Relaxed structures from a DFT study of the etch step (*Si)GeF3 + HF(g) → *SiH + GeF4(g) (HF breaking the last Ge-Si back bond) on Si(111), with one H on each top Si atom

They can include metastable forms, forms that only their symmetry keeps from distorting, and reference structures, such as a clean host or a free molecule. Many lattices were held, and may come from another functional. Learned potentials proposed many of the starting structures, and made any amorphous part.

A slab (4 F, 1 Ge, 18 H and 54 Si atoms), relaxed in r2SCAN+rVV10 with the first 27 atoms held:
77
Lattice="11.531 0 0 -5.7655 9.9861 0 0 0 27.5" pbc="T T F"
H 1.922 1.11 6
H 5.765 1.11 6
H 9.609 1.11 6
H 0 4.438 6
H 3.844 4.438 6
H 7.687 4.438 6
H -1.922 7.767 6
H 1.922 7.767 6
H 5.766 7.767 6
Si 1.922 1.11 7.496
Si 5.765 1.11 7.496
Si 9.609 1.11 7.496
Si 0 4.438 7.496
Si 3.844 4.438 7.496
Si 7.687 4.438 7.496
Si -1.922 7.767 7.496
Si 1.922 7.767 7.496
Si 5.766 7.767 7.496
Si 0 0 8.28
Si 3.844 0 8.28
Si 7.687 0 8.28
Si -1.922 3.329 8.28
Si 1.922 3.329 8.28
Si 5.766 3.329 8.28
Si -3.844 6.657 8.28
Si 0 6.657 8.28
Si 3.844 6.657 8.28
Si 0.001 0 10.628
Si -1.919 3.33 10.629
Si 1.919 3.329 10.63
Si 5.769 3.329 10.63
Si -3.836 6.661 10.628
Si -0.003 6.662 10.626
Si 3.849 6.659 10.629
Si -1.925 9.983 10.627
Si 1.92 9.983 10.624
Si 0 2.217 11.421
Si 3.845 2.218 11.408
Si 7.691 2.213 11.405
Si -1.918 5.547 11.42
Si 1.921 5.552 11.404
Si 5.776 5.55 11.413
Si -3.845 8.877 11.423
Si -0.002 8.88 11.416
Si 3.843 8.878 11.41
Si 7.694 2.211 13.748
Si 0.001 2.215 13.774
Si 3.843 2.184 13.761
Si -1.917 5.551 13.771
Si 1.893 5.574 13.756
Si 5.812 5.57 13.769
Si -3.844 8.872 13.775
Si -0.012 8.875 13.765
Si 3.843 8.875 13.755
Si 3.851 4.444 14.389
Si 1.915 1.101 14.546
Si 5.78 1.107 14.531
Si 9.608 1.102 14.527
Si -0.001 4.432 14.539
Si 7.711 4.415 14.533
Si -1.925 7.765 14.55
Si 1.918 7.787 14.535
Si 5.758 7.783 14.549
H 1.932 1.103 16.038
H 5.77 1.124 16.025
H 9.593 1.091 16.021
H 0.022 4.447 16.032
H 7.739 4.365 16.018
H -1.917 7.767 16.041
H 1.909 7.784 16.025
H 5.729 7.79 16.038
Ge 3.859 4.527 16.762
F 5.439 4.314 17.507
F 3.381 6.038 17.451
F 2.905 3.359 17.598
F 7.18 6.293 17.574
H 6.585 5.577 17.671

A slab (4 F, 1 Ge, 18 H and 54 Si atoms), relaxed in r2SCAN+rVV10 with the first 27 atoms held:
77
Lattice="11.531 0 0 -5.7655 9.9861 0 0 0 27.5" pbc="T T F"
H 1.922 1.11 6
H 5.765 1.11 6
H 9.609 1.11 6
H 0 4.438 6
H 3.844 4.438 6
H 7.687 4.438 6
H -1.922 7.767 6
H 1.922 7.767 6
H 5.766 7.767 6
Si 1.922 1.11 7.496
Si 5.765 1.11 7.496
Si 9.609 1.11 7.496
Si 0 4.438 7.496
Si 3.844 4.438 7.496
Si 7.687 4.438 7.496
Si -1.922 7.767 7.496
Si 1.922 7.767 7.496
Si 5.766 7.767 7.496
Si 0 0 8.28
Si 3.844 0 8.28
Si 7.687 0 8.28
Si -1.922 3.329 8.28
Si 1.922 3.329 8.28
Si 5.766 3.329 8.28
Si -3.844 6.657 8.28
Si 0 6.657 8.28
Si 3.844 6.657 8.28
Si 0 -0.001 10.626
Si 3.844 0.001 10.629
Si 7.688 0.001 10.628
Si 1.923 3.327 10.628
Si 5.765 3.327 10.63
Si 9.608 3.328 10.627
Si -3.843 6.656 10.627
Si 0.001 6.66 10.625
Si 3.846 6.657 10.628
Si 0 2.218 11.41
Si 3.844 2.218 11.422
Si 7.688 2.219 11.418
Si -1.919 5.547 11.407
Si 1.922 5.548 11.407
Si 5.768 5.546 11.415
Si -3.843 8.874 11.409
Si 0.001 8.878 11.414
Si 3.844 8.876 11.413
Si -0.001 2.216 13.759
Si 3.84 2.211 13.778
Si 7.688 2.22 13.77
Si -1.916 5.548 13.755
Si 5.775 5.547 13.768
Si 1.919 5.55 13.755
Si -3.843 8.872 13.757
Si 0.001 8.877 13.765
Si 3.844 8.876 13.763
Si 1.913 1.1 14.525
Si 5.769 1.107 14.533
Si 9.61 1.108 14.525
Si 0.003 4.434 14.52
Si 3.843 4.441 14.503
Si 7.701 4.44 14.526
Si -1.92 7.765 14.521
Si 1.924 7.766 14.526
Si 5.767 7.767 14.524
H 1.892 1.081 16.017
H 5.772 1.095 16.028
H 9.615 1.106 16.02
H 0.005 4.438 16.015
H 3.818 4.479 15.999
H 7.73 4.455 16.018
H -1.925 7.762 16.016
H 1.926 7.758 16.021
H 5.77 7.771 16.019
F 5.862 3.656 17.627
F 3.388 2.377 17.709
Ge 4.394 3.514 18.464
F 3.62 5.016 18.583
F 4.73 2.965 20.032

A slab (4 F, 1 Ge, 18 H and 54 Si atoms), relaxed in r2SCAN+rVV10 with the first 27 atoms held:
77
Lattice="11.531 0 0 -5.7655 9.9861 0 0 0 27.5" pbc="T T F"
H 1.922 1.11 6
H 5.765 1.11 6
H 9.609 1.11 6
H 0 4.438 6
H 3.844 4.438 6
H 7.687 4.438 6
H -1.922 7.767 6
H 1.922 7.767 6
H 5.766 7.767 6
Si 1.922 1.11 7.496
Si 5.765 1.11 7.496
Si 9.609 1.11 7.496
Si 0 4.438 7.496
Si 3.844 4.438 7.496
Si 7.687 4.438 7.496
Si -1.922 7.767 7.496
Si 1.922 7.767 7.496
Si 5.766 7.767 7.496
Si 0 0 8.28
Si 3.844 0 8.28
Si 7.687 0 8.28
Si -1.922 3.329 8.28
Si 1.922 3.329 8.28
Si 5.766 3.329 8.28
Si -3.844 6.657 8.28
Si 0 6.657 8.28
Si 3.844 6.657 8.28
Si 0.002 -0.001 10.627
Si -1.92 3.329 10.628
Si 1.919 3.329 10.629
Si 5.768 3.328 10.629
Si -3.836 6.66 10.629
Si -0.004 6.661 10.627
Si 3.847 6.659 10.629
Si -1.926 9.982 10.628
Si 1.919 9.983 10.622
Si 0 2.217 11.416
Si 3.844 2.217 11.408
Si 7.69 2.213 11.402
Si -1.919 5.546 11.423
Si 5.774 5.55 11.412
Si 1.921 5.551 11.406
Si -3.846 8.876 11.428
Si -0.002 8.879 11.415
Si 3.843 8.879 11.406
Si 7.692 2.21 13.745
Si 0.001 2.216 13.767
Si 3.843 2.183 13.762
Si -1.918 5.55 13.776
Si 1.893 5.573 13.76
Si 5.81 5.566 13.768
Si -3.845 8.872 13.783
Si -0.014 8.874 13.764
Si 3.839 8.878 13.75
Si 3.85 4.442 14.396
Si 1.913 1.104 14.546
Si 5.779 1.106 14.53
Si 9.609 1.105 14.523
Si -0.001 4.43 14.54
Si 7.709 4.412 14.533
Si 1.918 7.787 14.534
Si 5.751 7.782 14.543
Si -1.925 7.764 14.554
H 1.925 1.117 16.038
H 5.774 1.123 16.025
H 9.599 1.103 16.017
H 0.022 4.435 16.034
H 7.729 4.352 16.018
H -1.908 7.77 16.045
H 1.914 7.786 16.024
H 5.703 7.79 16.031
Ge 3.874 4.505 16.774
F 7.405 6.467 17.429
F 5.475 4.664 17.486
F 3.055 5.845 17.492
F 3.254 3.133 17.616
H 6.717 5.844 17.551

A slab (4 F, 1 Ge, 18 H and 54 Si atoms), relaxed in r2SCAN+rVV10 with the first 27 atoms held:
77
Lattice="11.531 0 0 -5.7655 9.9861 0 0 0 27.5" pbc="T T F"
H 1.922 1.11 6
H 5.765 1.11 6
H 9.609 1.11 6
H 0 4.438 6
H 3.844 4.438 6
H 7.687 4.438 6
H -1.922 7.767 6
H 1.922 7.767 6
H 5.766 7.767 6
Si 1.922 1.11 7.496
Si 5.765 1.11 7.496
Si 9.609 1.11 7.496
Si 0 4.438 7.496
Si 3.844 4.438 7.496
Si 7.687 4.438 7.496
Si -1.922 7.767 7.496
Si 1.922 7.767 7.496
Si 5.766 7.767 7.496
Si 0 0 8.28
Si 3.844 0 8.28
Si 7.687 0 8.28
Si -1.922 3.329 8.28
Si 1.922 3.329 8.28
Si 5.766 3.329 8.28
Si -3.844 6.657 8.28
Si 0 6.657 8.28
Si 3.844 6.657 8.28
Si 7.687 -0.001 10.63
Si 1.92 3.326 10.629
Si 5.766 3.327 10.629
Si 9.609 3.327 10.623
Si -3.84 6.662 10.627
Si -0.003 6.663 10.627
Si 3.844 6.661 10.629
Si -5.765 9.985 10.629
Si -1.922 9.983 10.628
Si -0.002 2.219 11.412
Si 3.844 2.214 11.414
Si 7.689 2.219 11.41
Si -1.921 5.544 11.406
Si 1.919 5.55 11.404
Si 5.77 5.55 11.404
Si -3.843 8.879 11.424
Si 0 8.88 11.425
Si 3.845 8.877 11.421
Si -0.004 2.216 13.759
Si 3.844 2.182 13.768
Si 7.69 2.219 13.756
Si -1.922 5.535 13.752
Si 1.894 5.563 13.754
Si 5.794 5.564 13.754
Si -3.848 8.885 13.78
Si 0.005 8.885 13.781
Si 3.844 8.878 13.774
Si 3.844 4.436 14.405
Si 9.607 1.113 14.531
Si -0.005 4.428 14.534
Si 7.694 4.43 14.535
Si -1.921 7.754 14.503
Si 1.925 7.771 14.545
Si 5.764 7.773 14.545
Si 1.906 1.117 14.553
Si 5.784 1.117 14.553
H 1.882 1.142 16.041
H 5.814 1.144 16.04
H 9.596 1.12 16.025
H -0.001 4.441 16.027
H 7.693 4.44 16.027
H -1.921 7.67 16.004
H 1.92 7.753 16.037
H 5.771 7.757 16.037
Ge 3.87 4.464 16.771
H -1.917 9.063 17.102
F -1.903 9.972 17.288
F 3.884 6.062 17.439
F 2.517 3.707 17.534
F 5.253 3.707 17.479

A slab (4 F, 1 Ge, 18 H and 54 Si atoms), relaxed in r2SCAN+rVV10 with the first 27 atoms held:
77
Lattice="11.531 0 0 -5.7655 9.9861 0 0 0 27.5" pbc="T T F"
H 1.922 1.11 6
H 5.765 1.11 6
H 9.609 1.11 6
H 0 4.438 6
H 3.844 4.438 6
H 7.687 4.438 6
H -1.922 7.767 6
H 1.922 7.767 6
H 5.766 7.767 6
Si 1.922 1.11 7.496
Si 5.765 1.11 7.496
Si 9.609 1.11 7.496
Si 0 4.438 7.496
Si 3.844 4.438 7.496
Si 7.687 4.438 7.496
Si -1.922 7.767 7.496
Si 1.922 7.767 7.496
Si 5.766 7.767 7.496
Si 0 0 8.28
Si 3.844 0 8.28
Si 7.687 0 8.28
Si -1.922 3.329 8.28
Si 1.922 3.329 8.28
Si 5.766 3.329 8.28
Si -3.844 6.657 8.28
Si 0 6.657 8.28
Si 3.844 6.657 8.28
Si 0.001 -0.001 10.627
Si -1.921 3.329 10.628
Si 1.919 3.329 10.629
Si 5.768 3.329 10.629
Si -3.836 6.66 10.628
Si -0.005 6.661 10.627
Si 3.847 6.659 10.628
Si -1.926 9.983 10.627
Si 1.919 9.983 10.624
Si -0.001 2.218 11.415
Si 3.843 2.217 11.408
Si 7.689 2.214 11.406
Si -1.919 5.546 11.422
Si 5.774 5.55 11.411
Si 1.921 5.552 11.405
Si -3.846 8.875 11.423
Si -0.003 8.879 11.417
Si 3.843 8.879 11.408
Si 0.001 2.217 13.766
Si 3.841 2.185 13.762
Si 7.691 2.212 13.751
Si -1.917 5.55 13.773
Si 1.893 5.575 13.757
Si 5.809 5.569 13.765
Si -3.844 8.872 13.775
Si -0.013 8.875 13.767
Si 3.84 8.88 13.754
Si 3.85 4.445 14.393
Si 1.912 1.102 14.545
Si 5.777 1.107 14.533
Si 9.61 1.108 14.525
Si 0 4.431 14.538
Si 7.708 4.417 14.534
Si 1.919 7.788 14.536
Si 5.754 7.783 14.542
Si -1.927 7.764 14.55
H 1.921 1.109 16.035
H 5.769 1.123 16.027
H 9.603 1.106 16.019
H 0.028 4.435 16.031
H 7.726 4.376 16.02
H -1.923 7.764 16.042
H 1.914 7.785 16.026
H 5.727 7.785 16.032
Ge 3.842 4.493 16.768
F 5.431 4.477 17.523
F 3.14 5.894 17.492
F 3.064 3.171 17.558
F 7.253 6.379 17.58
H 6.612 5.704 17.671
